Relaxed surfaces of Ti5Sn3 (P63/mcm)

Miller indices refer to the conventional cell with roughly a = 8.1 Å, c = 5.4 Å. A slab's termination, or an adsorbate's site, needn't be the most stable one. Unless it was free, the lattice is the bulk crystal's, which may come from another functional.

A (0001) slab with Cl added as an adsorbate (ClSn12Ti20), relaxed in r2SCAN with the first 23 atoms held:
33
Lattice="8.0397 0 0 -4.0199 6.9626 0 0 0 25.551" pbc="T T F"
Ti 4.02 2.321 6.259
Sn 1.53 2.824 7.235
Sn -2.34 4.226 7.235
Sn 0.809 6.876 7.235
Ti 1.723 0.033 7.757
Ti 7.15 1.476 7.757
Ti 3.187 5.454 7.757
Ti 0 4.642 8.71
Ti 4.02 2.321 8.761
Ti 6.07 0.011 10.063
Ti 0.994 1.701 10.063
Ti 4.996 5.251 10.063
Sn -1.561 2.753 10.194
Sn 2.416 4.234 10.194
Sn -0.855 6.938 10.194
Ti 4.02 2.321 11.475
Ti 0 4.642 11.576
Sn 4.875 0.025 12.857
Sn 1.604 2.728 12.857
Sn 5.581 4.21 12.857
Ti -0.976 1.711 12.988
Ti 3.026 5.262 12.988
Ti -2.05 6.952 12.988
Ti 4.02 2.321 14.337
Ti 0 4.642 14.256
Ti 0.898 1.666 15.367
Ti -3.03 5.355 15.365
Ti 2.128 6.909 15.367
Sn 3.247 0.085 15.771
Sn 6.342 2.772 15.771
Sn 2.469 4.108 15.771
Ti 0 4.642 16.771
Cl -0.001 0.002 16.983

A (0001) slab with Cl added as an adsorbate (ClSn12Ti20), relaxed in r2SCAN with the first 23 atoms held:
33
Lattice="8.0397 0 0 -4.0199 6.9626 0 0 0 25.551" pbc="T T F"
Ti 4.02 2.321 6.259
Sn 1.53 2.824 7.235
Sn -2.34 4.226 7.235
Sn 0.809 6.876 7.235
Ti 1.723 0.033 7.757
Ti 7.15 1.476 7.757
Ti 3.187 5.454 7.757
Ti 0 4.642 8.71
Ti 4.02 2.321 8.761
Ti 6.07 0.011 10.063
Ti 0.994 1.701 10.063
Ti 4.996 5.251 10.063
Sn -1.561 2.753 10.194
Sn 2.416 4.234 10.194
Sn -0.855 6.938 10.194
Ti 4.02 2.321 11.475
Ti 0 4.642 11.576
Sn 4.875 0.025 12.857
Sn 1.604 2.728 12.857
Sn 5.581 4.21 12.857
Ti -0.976 1.711 12.988
Ti 3.026 5.262 12.988
Ti -2.05 6.952 12.988
Ti 0 4.641 14.242
Ti 4.019 2.321 14.373
Ti 0.851 1.52 15.314
Ti -3.13 5.465 15.314
Ti 2.275 6.941 15.315
Sn 3.211 0.053 15.813
Sn 6.387 2.755 15.81
Sn 2.461 4.156 15.811
Ti 0 4.64 16.984
Cl 0.015 4.586 19.199

A (0001) slab with OH added as an adsorbate (HOSn12Ti20), relaxed in r2SCAN with the first 23 atoms held:
34
Lattice="8.0397 0 0 -4.0199 6.9626 0 0 0 25.551" pbc="T T F"
Ti 4.02 2.321 6.259
Sn 1.53 2.824 7.235
Sn -2.34 4.226 7.235
Sn 0.809 6.876 7.235
Ti 1.723 0.033 7.757
Ti 7.15 1.476 7.757
Ti 3.187 5.454 7.757
Ti 0 4.642 8.71
Ti 4.02 2.321 8.761
Ti 6.07 0.011 10.063
Ti 0.994 1.701 10.063
Ti 4.996 5.251 10.063
Sn -1.561 2.753 10.194
Sn 2.416 4.234 10.194
Sn -0.855 6.938 10.194
Ti 4.02 2.321 11.475
Ti 0 4.642 11.576
Sn 4.875 0.025 12.857
Sn 1.604 2.728 12.857
Sn 5.581 4.21 12.857
Ti -0.976 1.711 12.988
Ti 3.026 5.262 12.988
Ti -2.05 6.952 12.988
Ti 0 4.642 14.246
Ti 4.02 2.321 14.313
Ti 0.866 1.586 15.323
Ti -3.08 5.42 15.322
Ti 2.213 6.92 15.322
Sn 3.282 0.093 15.796
Sn 6.318 2.796 15.796
Sn 2.46 4.074 15.796
O -0.001 0.001 16.344
Ti 0.001 4.642 16.754
H 4.018 6.961 17.308
